Relaxed crystal structures

ZrTaSe4 (P2/m), relaxed in r2SCAN+rVV10:
{"group": "P2/m", "cell": {"a": 6.3, "b": 3.617, "c": 6.228, "beta": 90.16}, "sites": [["Zr", "1a", 0, 0, 0], ["Ta", "1e", 0.5, 0.5, 0], ["Se", "2m", 0.3425, 0, 0.2562], ["Se", "2n", 0.1768, 0.5, 0.7394]]}

ZrSe2 (P-3m1), relaxed in r2SCAN+rVV10:
{"group": "P-3m1", "cell": {"a": 3.788, "c": 6.183}, "sites": [["Zr", "1a", 0, 0, 0], ["Se", "2d", "1/3", "2/3", 0.2537]]}

Pt2ZrSe6 (P-31m), relaxed in r2SCAN+rVV10:
{"group": "P-31m", "cell": {"a": 6.304, "c": 6.306}, "sites": [["Zr", "1a", 0, 0, 0], ["Pt", "2c", "1/3", "2/3", 0], ["Se", "6k", 0.3551, 0, 0.2375]]}

Pt2SnSe6 (P-31m), relaxed in r2SCAN+rVV10:
{"group": "P-31m", "cell": {"a": 6.465, "c": 5.995}, "sites": [["Sn", "1a", 0, 0, 0], ["Pt", "2c", "1/3", "2/3", 0], ["Se", "6k", 0.3548, 0, 0.234]]}

PtZrSe2S2 (P-3m1), relaxed in r2SCAN+rVV10:
{"group": "P-3m1", "cell": {"a": 3.686, "c": 11.449}, "sites": [["Zr", "1a", 0, 0, 0], ["Pt", "1b", 0, 0, 0.5], ["S", "2d", "1/3", "2/3", 0.1258], ["Se", "2d", "1/3", "2/3", 0.6154]]}

PtZrSe2S2 (R-3m), relaxed in r2SCAN+rVV10:
{"group": "R-3m", "cell": {"a": 3.685, "c": 35.181}, "sites": [["Zr", "3a", 0, 0, 0], ["Pt", "3b", 0, 0, 0.5], ["S", "6c", 0, 0, 0.3742], ["Se", "6c", 0, 0, 0.129]]}

PtZrSe2S2 (R-3m), relaxed in r2SCAN+D4:
{"group": "R-3m", "cell": {"a": 3.689, "c": 35.506}, "sites": [["Zr", "3a", 0, 0, 0], ["Pt", "3b", 0, 0, 0.5], ["S", "6c", 0, 0, 0.3737], ["Se", "6c", 0, 0, 0.1294]]}

ZrGe3Se3S2 (P3m1), relaxed in r2SCAN+rVV10:
{"group": "P3m1", "cell": {"a": 3.699, "c": 18.053}, "sites": [["Zr", "1a", 0, 0, 0], ["S", "1b", "1/3", "2/3", 0.0789], ["Se", "1c", "2/3", "1/3", 0.2455], ["Ge", "1a", 0, 0, 0.3222], ["Se", "1b", "1/3", "2/3", 0.4734], ["Ge", "1c", "2/3", "1/3", 0.5505], ["Se", "1a", 0, 0, 0.6971], ["Ge", "1b", "1/3", "2/3", 0.7752], ["S", "1c", "2/3", "1/3", 0.9179]]}
